Relaxed point defects in ZnTiNb2O8 (P2)

Each is one defect in a periodic cell, named by the atoms that it adds and removes. Nearby atoms may have rearranged, and its site needn't be the most stable one. Unless it was free, the lattice is the bulk crystal's, which may come from another functional.

O in place of one Zn atom (Nb16O65Ti8Zn7, charge -1, atomic moments summing to 0.9 μB), loosely relaxed in r2SCAN:
96
Lattice="9.3984 -5.6872 -0.0043 -9.3984 -5.6872 0.0043 0.2623 -5.6872 -9.9125" pbc="T T T"
Ti 2.734 -8.713 -9.841
O -0.799 -16.198 -9.53
O -0.904 -13.204 -9.094
O 3.853 -13.149 -9.069
O -5.752 -10.199 -9.025
O -1.107 -10.241 -9.044
O 3.632 -10.223 -8.998
O -0.955 -7.575 -9.044
O 3.869 -7.497 -9.015
O -3.234 -8.993 -8.358
O 1.617 -14.592 -8.323
O 1.259 -11.901 -8.264
O 5.993 -11.86 -8.26
O 8.734 -9.98 -8.33
O 1.496 -9.001 -8.325
O 6.268 -9.021 -8.323
O -3.381 -11.887 -8.241
O 1.336 -6.213 -8.181
Nb 0.207 -7.743 -7.582
Nb 0.135 -13.633 -7.515
Nb -6.803 -10.713 -7.493
Nb -2.095 -10.712 -7.461
Nb -4.545 -7.882 -7.473
Nb 2.503 -10.757 -7.446
Nb 4.979 -7.849 -7.375
Nb 7.105 -10.749 -7.245
O -0.868 -11.907 -6.679
O 3.81 -11.882 -6.663
O -1.035 -8.969 -6.576
O 3.649 -8.968 -6.556
O -0.923 -6.216 -6.603
O 3.859 -6.163 -6.64
O -5.761 -8.989 -6.511
O 8.284 -8.928 -6.409
O 1.268 -13.18 -5.888
O -3.171 -10.167 -5.881
O 1.531 -10.248 -5.856
O -3.372 -7.45 -5.888
O 1.478 -4.503 -5.899
O 6.107 -10.223 -5.784
O 1.276 -7.53 -5.814
O 6.019 -7.478 -5.809
Ti -2.186 -8.646 -5.064
Zn 0.147 -11.463 -4.973
Zn -4.573 -11.266 -4.966
Ti -7.066 -8.703 -4.981
Ti 2.459 -8.652 -5.01
Zn 0.142 -5.716 -4.987
Zn 4.71 -11.403 -4.938
Ti 7.279 -8.574 -4.83
O -1.195 -10.188 -4.07
O -1.028 -7.46 -4.097
O -5.786 -7.437 -4.134
O 3.65 -7.436 -4.114
O 8.42 -7.445 -4.075
O -1.25 -4.516 -4.064
O 3.477 -10.153 -4.036
O 3.467 -4.436 -4.032
O 1.347 -8.956 -3.4
O -3.354 -8.947 -3.422
O 1.314 -3.245 -3.362
O 1.172 -11.853 -3.273
O 6.052 -8.95 -3.34
O -3.566 -6.189 -3.301
O 1.139 -6.153 -3.303
O 5.848 -6.11 -3.311
Nb -4.71 -7.862 -2.633
Nb 4.744 -7.784 -2.553
Nb -2.221 -10.692 -2.515
Nb 2.43 -10.693 -2.47
Nb 0.07 -7.838 -2.528
Nb -2.294 -5.043 -2.502
Nb 2.39 -5 -2.484
Nb 0.123 -2.046 -2.27
O -5.703 -6.188 -1.698
O -1.017 -6.164 -1.691
O 8.365 -6.198 -1.747
O 3.694 -6.132 -1.701
O -1.257 -8.902 -1.646
O 3.557 -8.922 -1.598
O -1.193 -3.291 -1.59
O 3.541 -3.284 -1.564
O 1.445 -10.093 -0.951
O 5.875 -7.455 -0.91
O -3.565 -7.43 -0.922
O 1.176 -7.43 -0.911
O -3.338 -4.529 -0.92
O 1.393 -4.502 -0.902
O 6.116 -4.48 -0.88
O 1.288 -1.829 -0.837
Ti 2.318 -8.661 -0.071
Ti -2.476 -8.571 -0.134
Ti -2.424 -3 -0.064
Zn -4.696 -5.729 -0.009
Zn 0.016 -5.688 -0.033
Zn 4.73 -5.716 -0.028

O in place of one Zn atom (Nb16O65Ti8Zn7, charge -3, atomic moments summing to 0.9 μB), loosely relaxed in r2SCAN:
96
Lattice="9.3984 -5.6872 -0.0043 -9.3984 -5.6872 0.0043 0.2623 -5.6872 -9.9125" pbc="T T T"
Ti -2.148 -14.392 -9.808
Ti 2.657 -8.567 -9.809
O -5.05 -13.265 -9.497
O 3.764 -13.163 -9.08
O -1.158 -10.211 -9.065
O -1.066 -7.534 -9.054
O -0.93 -13.123 -9.034
O -5.847 -10.231 -9.03
O 3.564 -10.104 -8.974
O 8.167 -10.098 -8.952
O -3.3 -8.97 -8.369
O 1.314 -9.035 -8.351
O 1.471 -14.66 -8.338
O 1.254 -11.87 -8.254
O 5.892 -11.82 -8.265
O 6.117 -8.893 -8.256
O 2.901 -7.148 -8.275
O -3.444 -11.77 -8.216
O 0.892 -5.918 -8.168
Nb 0.166 -7.641 -7.619
Nb 0.158 -13.571 -7.471
Nb -6.903 -10.818 -7.495
Nb -2.113 -10.667 -7.452
Nb -4.595 -7.84 -7.487
Nb 2.455 -10.686 -7.423
Nb 7.149 -10.687 -7.418
Nb 4.741 -7.68 -7.441
O 3.751 -11.85 -6.672
O -0.89 -11.856 -6.646
O -5.815 -8.981 -6.57
O -1.078 -8.89 -6.592
O -1.032 -6.176 -6.553
O 3.624 -8.975 -6.513
O 8.316 -8.973 -6.517
O 3.911 -6.026 -6.476
O 1.264 -13.17 -5.872
O -3.146 -10.133 -5.864
O -3.449 -7.462 -5.881
O 1.288 -7.477 -5.887
O 5.973 -7.489 -5.875
O 1.518 -4.539 -5.872
O 1.464 -10.208 -5.844
O 6.149 -10.177 -5.83
Ti -2.197 -8.587 -5.065
Zn 4.763 -11.375 -4.988
Ti 2.433 -8.619 -4.999
Ti 7.139 -8.608 -4.971
Zn 0.121 -5.676 -4.985
Zn 0.07 -11.416 -4.945
Zn -4.535 -11.155 -4.891
Ti -6.971 -8.655 -4.947
O 3.443 -10.156 -4.08
O -5.757 -7.455 -4.129
O 8.364 -7.503 -4.118
O -1.051 -7.448 -4.054
O 3.598 -7.445 -4.083
O -1.268 -4.513 -4.068
O -1.229 -10.151 -4.045
O 3.441 -4.424 -4.008
O -3.38 -8.948 -3.444
O 1.317 -8.925 -3.407
O 6.016 -8.934 -3.374
O 1.284 -3.236 -3.382
O 1.128 -11.835 -3.302
O -3.572 -6.158 -3.346
O 1.116 -6.134 -3.284
O 5.828 -6.106 -3.296
Nb -2.259 -10.65 -2.467
Nb 2.406 -10.684 -2.517
Nb -4.632 -7.86 -2.497
Nb 0.029 -7.85 -2.469
Nb 4.73 -7.772 -2.541
Nb -2.292 -5.046 -2.537
Nb 2.345 -4.964 -2.458
Nb 0.04 -2.056 -2.373
O 8.323 -6.195 -1.758
O -5.704 -6.133 -1.753
O -1.013 -6.148 -1.688
O 3.654 -6.114 -1.691
O -1.221 -8.958 -1.564
O 3.521 -8.918 -1.6
O -1.229 -3.278 -1.601
O 3.455 -3.252 -1.598
O 1.391 -10.085 -0.998
O -3.435 -7.458 -1.028
O -3.371 -4.501 -0.962
O 1.15 -7.423 -0.882
O 5.831 -7.445 -0.909
O 1.37 -4.46 -0.87
O 6.011 -4.459 -0.923
O 1.235 -1.81 -0.892
Ti 2.267 -8.706 -0.063
Zn -4.681 -5.633 -0.052
Ti -2.459 -2.989 -0.062
Zn -0.006 -5.642 -0.015
Zn 4.643 -5.638 -0.019

O in place of one Ti atom (Nb16O65Ti7Zn8, charge +2, atomic moments summing to 1.7 μB), loosely relaxed in r2SCAN:
96
Lattice="9.3984 -5.6872 -0.0043 -9.3984 -5.6872 0.0043 0.2623 -5.6872 -9.9125" pbc="T T T"
Zn -4.445 -11.107 -9.875
Ti -2.037 -14.326 -9.825
Zn 0.159 -5.796 -9.807
O 3.809 -12.973 -9.138
O 3.788 -7.447 -9.058
O -0.869 -13.112 -9.021
O -1.04 -10.157 -8.987
O 3.595 -10.183 -9.023
O 8.275 -10.168 -9.011
O -0.85 -7.432 -9.028
O -5.513 -9.838 -8.716
O 1.271 -11.863 -8.266
O -3.406 -11.814 -8.267
O 6.173 -8.963 -8.312
O -3.1 -8.934 -8.319
O 1.478 -8.932 -8.343
O 1.388 -6.111 -8.258
O 5.952 -11.896 -8.244
O 1.354 -14.759 -8.008
Nb -4.628 -7.995 -7.611
Nb -2.098 -10.705 -7.466
Nb 2.549 -10.732 -7.46
Nb -6.775 -10.607 -7.462
Nb 4.895 -7.781 -7.466
Nb 7.195 -10.733 -7.438
Nb 0.202 -7.843 -7.414
Nb 0.202 -13.472 -7.349
O 3.787 -11.935 -6.716
O -0.824 -6.12 -6.684
O 3.645 -8.951 -6.587
O 3.835 -6.149 -6.639
O -0.869 -11.773 -6.536
O -1.076 -8.94 -6.516
O 8.311 -8.937 -6.51
O -5.802 -8.914 -6.397
O 1.511 -10.142 -5.892
O -3.497 -7.502 -5.925
O 6.009 -7.477 -5.854
O -3.186 -10.206 -5.842
O 6.229 -10.218 -5.845
O 1.311 -7.426 -5.821
O 1.294 -13.118 -5.748
O 1.638 -4.578 -5.65
Ti -2.414 -8.671 -5.058
Zn -4.46 -5.854 -5.056
Ti 2.516 -8.596 -5.047
Zn 0.1 -5.66 -4.956
Zn 4.818 -5.741 -4.952
Zn 0.132 -11.21 -4.883
Ti 7.167 -8.637 -4.938
Ti -6.895 -8.52 -4.854
O -1.162 -7.331 -4.258
O 3.56 -10.295 -4.231
O 3.717 -7.512 -4.115
O 8.353 -7.397 -4.061
O 3.36 -4.556 -4.138
O -1.192 -4.466 -4.026
O -1.068 -9.873 -3.861
O -5.767 -7.382 -3.949
O 1.448 -9.004 -3.393
O 6.07 -8.954 -3.361
O -3.423 -8.946 -3.387
O -3.536 -6.166 -3.26
O 5.892 -6.11 -3.32
O 1.34 -3.279 -3.312
O 1.151 -11.763 -3.22
O 1.104 -6.339 -3.221
Nb -0.18 -8.057 -2.852
Nb 2.647 -10.706 -2.687
Nb -2.229 -5.059 -2.486
Nb 2.286 -5.088 -2.463
Nb 0.057 -2.091 -2.497
Nb -2.32 -10.673 -2.42
Nb 4.753 -7.854 -2.442
Nb -4.6 -7.822 -2.333
O 3.608 -9.12 -1.741
O -0.973 -6.298 -1.74
O 3.669 -6.167 -1.735
O -5.685 -6.122 -1.563
O 8.398 -6.11 -1.643
O -1.144 -3.267 -1.571
O 3.478 -3.308 -1.598
O -1.251 -8.941 -1.527
O 1.213 -10.041 -0.916
O 1.094 -7.816 -0.941
O 5.908 -7.453 -0.882
O 1.346 -4.593 -0.887
O -3.229 -4.489 -0.89
O 6.028 -4.496 -0.904
O 1.174 -1.771 -0.867
O -3.498 -7.466 -0.826
O 1.62 -8.868 -0.378
Zn -0.09 -5.709 -0.013
Zn 4.674 -5.674 -0.023
Ti -2.309 -2.942 -0.027
Ti 2.351 -2.934 -0.002

O in place of one Ti atom (Nb16O65Ti7Zn8, charge -2), loosely relaxed in r2SCAN:
96
Lattice="9.3984 -5.6872 -0.0043 -9.3984 -5.6872 0.0043 0.2623 -5.6872 -9.9125" pbc="T T T"
Ti -2.118 -14.252 -9.853
Zn 4.922 -11.372 -9.888
Zn 9.588 -11.334 -9.877
Ti -2.075 -8.661 -9.909
Ti 2.599 -8.649 -9.89
O 3.892 -13.015 -9.058
O -0.926 -13.102 -9.011
O -1.057 -10.19 -8.993
O 3.571 -10.18 -9.009
O 8.26 -10.127 -9.008
O -0.892 -7.454 -9.047
O 3.773 -7.487 -9.012
O -5.682 -10.29 -8.936
O 1.279 -11.881 -8.275
O -3.179 -8.956 -8.318
O 1.45 -8.963 -8.33
O 6.146 -8.916 -8.291
O 1.294 -6.153 -8.289
O -3.381 -11.829 -8.216
O 6.022 -11.823 -8.191
O 1.335 -14.777 -7.986
Nb -4.613 -7.821 -7.603
Nb 2.546 -10.74 -7.452
Nb -6.8 -10.643 -7.547
Nb 0.206 -7.787 -7.452
Nb 0.23 -13.479 -7.378
Nb -2.106 -10.675 -7.434
Nb 7.246 -10.646 -7.41
Nb 4.88 -7.745 -7.394
O -0.834 -6.102 -6.659
O 3.804 -11.869 -6.628
O 3.657 -8.987 -6.582
O 3.831 -6.147 -6.59
O -0.86 -11.748 -6.531
O -5.773 -8.962 -6.518
O -1.068 -8.901 -6.53
O 8.296 -8.895 -6.498
O 1.505 -10.169 -5.908
O 1.348 -7.458 -5.876
O 1.31 -13.143 -5.763
O -3.147 -10.173 -5.8
O 6.219 -10.164 -5.82
O 6.006 -7.452 -5.806
O -3.43 -7.425 -5.83
O 1.591 -4.569 -5.702
Ti -6.949 -8.755 -4.977
Ti -2.336 -8.592 -5.034
Ti 2.531 -8.617 -5.031
Zn -4.486 -5.767 -5.001
Zn 0.156 -11.248 -4.877
Ti 7.172 -8.615 -4.911
Zn 0.118 -5.629 -4.942
Zn 4.797 -5.645 -4.922
O 3.492 -10.277 -4.183
O -1.096 -7.311 -4.205
O 3.709 -7.498 -4.108
O 8.364 -7.391 -4.057
O -5.757 -7.459 -4.031
O -1.205 -4.437 -4.026
O 3.522 -4.457 -3.931
O -1.032 -9.884 -3.828
O 1.432 -8.989 -3.498
O -3.354 -8.934 -3.378
O 6.062 -8.926 -3.348
O 1.132 -6.259 -3.287
O 5.897 -6.093 -3.31
O 1.331 -3.289 -3.323
O 1.145 -11.794 -3.215
O -3.566 -6.164 -3.248
Nb -0.104 -8.072 -2.762
Nb 2.57 -10.667 -2.583
Nb -4.709 -7.886 -2.493
Nb 2.338 -5.078 -2.473
Nb -2.265 -5.039 -2.49
Nb 0.072 -2.11 -2.483
Nb -2.315 -10.654 -2.405
Nb 4.731 -7.823 -2.417
O 3.635 -9.116 -1.758
O -1.017 -6.236 -1.752
O 3.675 -6.183 -1.695
O -5.734 -6.19 -1.643
O 8.373 -6.128 -1.649
O -1.169 -3.26 -1.567
O -1.321 -8.916 -1.52
O 3.467 -3.299 -1.528
O 1.145 -10.027 -1.118
O 1.04 -7.621 -1.126
O -3.589 -7.461 -0.856
O 5.91 -7.471 -0.863
O 1.347 -4.569 -0.888
O -3.259 -4.517 -0.886
O 6.015 -4.505 -0.884
O 1.168 -1.783 -0.868
O 1.494 -8.792 -0.403
Zn -0.051 -5.783 -0.048
Zn -4.636 -5.679 -0.029

O in place of one Ti atom (Nb16O65Ti7Zn8, charge -4), loosely relaxed in r2SCAN:
96
Lattice="9.3984 -5.6872 -0.0043 -9.3984 -5.6872 0.0043 0.2623 -5.6872 -9.9125" pbc="T T T"
Zn 5.003 -11.367 -9.871
Zn 0.178 -11.32 -9.88
Ti 2.644 -8.681 -9.879
Ti -2.01 -8.628 -9.875
Zn 0.164 -5.721 -9.823
O -0.993 -13.147 -8.995
O 3.933 -13.01 -9.009
O -5.619 -10.337 -8.981
O -1.08 -10.168 -8.971
O 3.606 -10.2 -8.996
O 8.274 -10.154 -8.987
O -0.853 -7.453 -9.039
O 3.792 -7.511 -9.018
O 1.475 -8.998 -8.329
O -3.173 -8.946 -8.322
O 6.141 -8.935 -8.319
O 1.39 -14.766 -8.165
O -3.39 -11.858 -8.207
O 1.263 -11.857 -8.179
O 6.041 -11.828 -8.187
O 1.318 -6.206 -8.224
Nb -6.764 -10.636 -7.612
Nb 0.239 -13.53 -7.488
Nb -4.574 -7.837 -7.547
Nb -2.155 -10.687 -7.386
Nb 2.569 -10.734 -7.421
Nb 7.254 -10.652 -7.403
Nb 4.893 -7.791 -7.381
Nb 0.29 -7.828 -7.346
O 3.817 -11.87 -6.594
O -0.894 -11.81 -6.582
O 3.818 -6.163 -6.619
O -0.857 -6.148 -6.64
O -5.785 -8.987 -6.539
O 3.637 -8.99 -6.538
O -1.079 -8.929 -6.53
O 8.317 -8.93 -6.514
O 1.485 -10.214 -5.894
O 1.269 -13.217 -5.794
O -3.225 -10.166 -5.849
O 6.182 -10.157 -5.846
O 1.337 -7.554 -5.823
O 5.997 -7.456 -5.808
O -3.387 -7.439 -5.806
O 1.55 -4.562 -5.808
Ti -6.997 -8.824 -4.987
Ti -2.252 -8.597 -4.967
Zn -4.534 -5.743 -4.962
Zn 0.079 -5.595 -5.012
Zn 0.183 -11.398 -4.931
Ti 2.583 -8.813 -4.864
Ti 7.199 -8.626 -4.934
Zn 4.776 -5.665 -4.926
O 3.442 -10.272 -4.129
O -1.217 -10.195 -4.062
O -5.742 -7.542 -4.075
O -1.04 -7.489 -4.062
O 8.391 -7.469 -4.085
O -1.262 -4.471 -4.073
O 3.656 -7.504 -4.04
O 3.446 -4.547 -3.971
O 1.073 -6.116 -3.453
O -3.37 -8.956 -3.371
O 1.321 -9.03 -3.356
O 6.066 -8.918 -3.361
O 1.185 -11.869 -3.258
O -3.577 -6.166 -3.258
O 5.918 -6.144 -3.34
O 1.327 -3.346 -3.316
Nb -2.246 -10.684 -2.507
Nb -4.73 -7.874 -2.522
Nb 0.132 -7.757 -2.479
Nb -2.329 -4.978 -2.497
Nb 0.125 -2.101 -2.48
Nb 4.759 -7.81 -2.388
Nb 2.357 -5.145 -2.412
Nb 2.375 -10.636 -2.273
O 3.662 -9.122 -1.745
O -5.737 -6.237 -1.662
O 8.383 -6.167 -1.675
O -1.017 -6.098 -1.75
O 3.892 -6.067 -1.723
O -1.23 -8.926 -1.613
O 3.47 -3.337 -1.559
O -1.165 -3.248 -1.582
O 1.812 -7.191 -1.452
O 1.254 -10.372 -0.887
O -3.558 -7.464 -0.873
O 1.367 -4.57 -0.862
O -3.273 -4.502 -0.882
O 6.083 -4.492 -0.897
O 1.189 -1.857 -0.859
O 5.94 -7.471 -0.844
O 0.721 -7.458 -0.526
Zn -4.585 -5.755 -0.054
Ti -2.371 -8.646 -0.05

O in place of one Ti atom (Nb16O65Ti7Zn8, charge +1, atomic moments summing to 2.6 μB), loosely relaxed in r2SCAN:
96
Lattice="9.3984 -5.6872 -0.0043 -9.3984 -5.6872 0.0043 0.2623 -5.6872 -9.9125" pbc="T T T"
Zn -4.444 -11.099 -9.877
Ti -2.028 -14.322 -9.817
Zn 0.188 -5.753 -9.824
O 3.843 -12.973 -9.143
O 3.784 -7.45 -9.058
O -0.894 -13.11 -8.994
O -1.034 -10.168 -8.987
O 3.596 -10.189 -9.029
O 8.272 -10.166 -9.006
O -0.841 -7.435 -9.035
O -5.517 -9.839 -8.718
O 1.48 -8.943 -8.351
O 1.279 -11.886 -8.272
O -3.413 -11.804 -8.26
O 6.167 -8.961 -8.305
O -3.091 -8.933 -8.319
O 1.393 -6.123 -8.254
O 5.952 -11.898 -8.244
O 1.332 -14.788 -7.932
Nb -4.616 -7.999 -7.604
Nb -2.086 -10.708 -7.462
Nb 2.551 -10.74 -7.471
Nb -6.78 -10.613 -7.467
Nb 4.892 -7.773 -7.467
Nb 7.195 -10.727 -7.433
Nb 0.212 -7.839 -7.425
Nb 0.199 -13.479 -7.335
O 3.789 -11.938 -6.714
O -0.826 -6.12 -6.685
O 3.653 -8.964 -6.595
O 3.832 -6.145 -6.631
O -0.867 -11.768 -6.521
O -1.074 -8.935 -6.521
O 8.296 -8.948 -6.504
O -5.807 -8.908 -6.401
O 1.512 -10.147 -5.915
O -3.494 -7.501 -5.918
O 6.003 -7.48 -5.852
O -3.181 -10.201 -5.842
O 6.218 -10.224 -5.841
O 1.319 -7.441 -5.837
O 1.291 -13.117 -5.731
O 1.646 -4.597 -5.628
Ti -2.407 -8.662 -5.056
Ti 2.525 -8.61 -5.05
Zn -4.483 -5.848 -5.047
Zn 0.09 -5.67 -4.952
Zn 4.819 -5.735 -4.952
Zn 0.151 -11.202 -4.879
Ti 7.155 -8.641 -4.936
Ti -6.89 -8.523 -4.848
O 3.523 -10.297 -4.21
O -1.155 -7.337 -4.248
O 3.717 -7.511 -4.12
O 8.349 -7.413 -4.064
O 3.366 -4.554 -4.134
O -5.753 -7.397 -3.96
O -1.198 -4.471 -4.026
O -1.068 -9.878 -3.855
O 1.444 -8.994 -3.438
O 6.068 -8.953 -3.36
O -3.417 -8.939 -3.384
O -3.541 -6.164 -3.258
O 5.896 -6.103 -3.327
O 1.337 -3.278 -3.309
O 1.151 -11.771 -3.218
O 1.105 -6.331 -3.234
Nb -0.16 -8.075 -2.842
Nb 2.615 -10.686 -2.636
Nb -2.23 -5.054 -2.481
Nb 2.285 -5.089 -2.473
Nb 0.056 -2.081 -2.504
Nb -2.326 -10.673 -2.414
Nb 4.75 -7.838 -2.45
Nb -4.599 -7.822 -2.33
O 3.629 -9.11 -1.743
O -0.982 -6.295 -1.743
O 3.672 -6.158 -1.738
O -5.683 -6.123 -1.566
O 8.386 -6.118 -1.65
O -1.142 -3.266 -1.574
O 3.475 -3.301 -1.602
O -1.263 -8.941 -1.523
O 1.229 -10.047 -0.983
O 1.092 -7.76 -1.002
O 5.909 -7.452 -0.878
O 1.349 -4.591 -0.891
O -3.226 -4.488 -0.884
O 6.019 -4.498 -0.898
O 1.176 -1.773 -0.868
O -3.501 -7.464 -0.82
O 1.584 -8.829 -0.376
Zn -0.079 -5.735 -0.021
Zn 4.677 -5.685 -0.023
Ti -2.3 -2.934 -0.029
Ti 2.35 -2.939 -0.01

O in place of one Ti atom (Nb16O65Ti7Zn8, charge -1, atomic moments summing to 0.9 μB), loosely relaxed in r2SCAN:
96
Lattice="9.3984 -5.6872 -0.0043 -9.3984 -5.6872 0.0043 0.2623 -5.6872 -9.9125" pbc="T T T"
Zn 4.923 -11.345 -9.897
Ti 2.604 -8.644 -9.881
Ti -2.106 -14.245 -9.849
Zn 0.133 -5.713 -9.823
O 3.865 -13.015 -9.08
O -0.905 -13.091 -9.019
O -5.692 -10.282 -8.957
O -1.067 -10.168 -8.98
O 3.568 -10.174 -8.995
O 8.257 -10.12 -9.007
O -0.9 -7.451 -9.037
O 3.78 -7.484 -9.015
O 1.271 -11.87 -8.277
O -3.193 -8.961 -8.331
O 1.446 -8.955 -8.325
O 6.153 -8.912 -8.3
O 1.293 -6.168 -8.27
O -3.383 -11.84 -8.22
O 6.008 -11.82 -8.21
O 1.336 -14.771 -8.062
Nb -6.798 -10.644 -7.555
Nb -4.627 -7.819 -7.628
Nb 0.236 -13.489 -7.379
Nb -2.115 -10.684 -7.431
Nb 2.531 -10.728 -7.442
Nb 7.233 -10.649 -7.413
Nb 0.19 -7.796 -7.441
Nb 4.879 -7.752 -7.389
O -0.844 -6.102 -6.663
O 3.791 -11.869 -6.64
O 3.638 -8.973 -6.566
O 3.822 -6.154 -6.603
O -0.87 -11.755 -6.537
O -5.784 -8.961 -6.535
O -1.088 -8.909 -6.527
O 8.298 -8.899 -6.498
O 1.495 -10.152 -5.885
O 1.316 -13.137 -5.779
O -3.174 -10.187 -5.808
O 6.217 -10.156 -5.824
O -3.446 -7.431 -5.846
O 1.312 -7.446 -5.841
O 6.003 -7.448 -5.803
O 1.578 -4.544 -5.724
Ti -2.384 -8.619 -5.062
Ti -6.94 -8.753 -4.982
Ti 2.506 -8.6 -5.031
Zn -4.466 -5.782 -5.024
Zn 0.133 -5.604 -4.958
Zn 0.143 -11.258 -4.879
Ti 7.178 -8.608 -4.913
Zn 4.78 -5.663 -4.92
O 3.51 -10.286 -4.192
O -1.128 -7.304 -4.24
O 3.709 -7.501 -4.105
O 8.372 -7.387 -4.05
O -5.747 -7.46 -4.025
O -1.196 -4.444 -4.02
O -1.042 -9.867 -3.852
O 3.505 -4.47 -3.947
O 1.442 -8.965 -3.429
O -3.353 -8.933 -3.376
O 6.075 -8.94 -3.344
O -3.551 -6.158 -3.252
O 5.903 -6.099 -3.306
O 1.334 -3.283 -3.325
O 1.149 -11.775 -3.21
O 1.129 -6.293 -3.246
Nb -0.159 -8.047 -2.833
Nb 2.598 -10.677 -2.62
Nb -4.704 -7.884 -2.482
Nb -2.243 -5.052 -2.487
Nb 2.342 -5.074 -2.472
Nb 0.078 -2.109 -2.473
Nb -2.312 -10.652 -2.416
Nb 4.745 -7.832 -2.429
O 3.637 -9.121 -1.746
O -0.977 -6.271 -1.742
O 3.669 -6.193 -1.693
O -5.73 -6.189 -1.643
O 8.394 -6.104 -1.647
O -1.163 -3.261 -1.562
O -1.272 -8.906 -1.524
O 3.469 -3.306 -1.529
O 1.188 -10.014 -1.021
O 1.111 -7.726 -1.014
O -3.572 -7.454 -0.859
O 5.906 -7.462 -0.869
O 1.348 -4.576 -0.886
O -3.244 -4.523 -0.891
O 6.03 -4.49 -0.9
O 1.168 -1.777 -0.863
O 1.61 -8.813 -0.414
Zn -4.629 -5.677 -0.026
Zn -0.083 -5.707 -0.019
Ti -2.353 -2.971 0.001

O in place of one Ti atom (Nb16O65Ti7Zn8, charge -3, atomic moments summing to 0.9 μB), loosely relaxed in r2SCAN:
96
Lattice="9.3984 -5.6872 -0.0043 -9.3984 -5.6872 0.0043 0.2623 -5.6872 -9.9125" pbc="T T T"
Zn 4.982 -11.369 -9.888
Zn 0.206 -11.247 -9.88
Ti 2.63 -8.679 -9.888
Ti -2.012 -8.602 -9.877
Zn 0.16 -5.719 -9.824
O -1.007 -13.132 -8.999
O 3.911 -13.007 -9.026
O -5.635 -10.309 -8.985
O 3.601 -10.196 -8.995
O 8.271 -10.151 -8.983
O -1.086 -10.143 -8.967
O 3.792 -7.503 -9.027
O -0.865 -7.44 -9.019
O 1.469 -8.985 -8.34
O -3.18 -8.943 -8.334
O 6.135 -8.942 -8.307
O 1.376 -14.759 -8.171
O -3.399 -11.846 -8.215
O 1.247 -11.845 -8.25
O 6.037 -11.829 -8.192
O 1.315 -6.203 -8.225
Nb -6.776 -10.624 -7.611
Nb -4.574 -7.821 -7.571
Nb 0.206 -13.528 -7.497
Nb -2.152 -10.681 -7.404
Nb 2.554 -10.739 -7.435
Nb 7.268 -10.677 -7.391
Nb 4.87 -7.778 -7.396
Nb 0.292 -7.824 -7.333
O 3.811 -11.864 -6.606
O -0.899 -11.802 -6.59
O -5.791 -8.967 -6.563
O 3.811 -6.16 -6.627
O -0.842 -6.145 -6.611
O 3.631 -8.987 -6.547
O -1.083 -8.925 -6.52
O 8.318 -8.934 -6.512
O 1.475 -10.192 -5.914
O 1.285 -13.162 -5.841
O -3.225 -10.161 -5.849
O 6.201 -10.177 -5.83
O 1.32 -7.514 -5.797
O 5.999 -7.47 -5.813
O -3.391 -7.439 -5.8
O 1.56 -4.538 -5.779
Ti -6.992 -8.748 -5.034
Ti -2.295 -8.625 -4.995
Zn -4.543 -5.739 -4.95
Zn 0.161 -5.646 -4.959
Zn 0.163 -11.364 -4.935
Ti 2.592 -8.81 -4.876
Ti 7.189 -8.643 -4.943
Zn 4.79 -5.701 -4.946
O 3.444 -10.261 -4.125
O -5.729 -7.495 -4.081
O 3.681 -7.511 -4.064
O 8.379 -7.474 -4.086
O -1.228 -10.192 -4.041
O -1.023 -7.482 -4.048
O -1.21 -4.491 -4.049
O 3.516 -4.477 -4.013
O 1.313 -9.035 -3.375
O 6.083 -8.956 -3.354
O -3.36 -8.947 -3.368
O 1.357 -3.297 -3.354
O 1.173 -11.863 -3.272
O -3.533 -6.162 -3.251
O 1.159 -6.157 -3.305
O 5.886 -6.151 -3.329
Nb -2.272 -10.701 -2.497
Nb -4.704 -7.838 -2.53
Nb 0.05 -7.836 -2.513
Nb -2.265 -5 -2.481
Nb 2.444 -5.024 -2.493
Nb 0.111 -2.099 -2.494
Nb 4.77 -7.845 -2.409
Nb 2.362 -10.656 -2.287
O 3.622 -9.099 -1.732
O -5.721 -6.209 -1.657
O 8.373 -6.179 -1.674
O -0.95 -6.132 -1.675
O 3.786 -6.124 -1.726
O -1.262 -8.953 -1.605
O -1.151 -3.258 -1.567
O 3.497 -3.299 -1.56
O 1.776 -7.494 -1.253
O 1.239 -10.353 -0.9
O -3.551 -7.457 -0.871
O 5.919 -7.458 -0.858
O 1.412 -4.577 -0.89
O -3.253 -4.493 -0.899
O 6.057 -4.5 -0.897
O 1.191 -1.847 -0.876
O 0.711 -7.666 -0.475
Zn -4.582 -5.704 -0.061
Ti -2.417 -8.65 -0.007
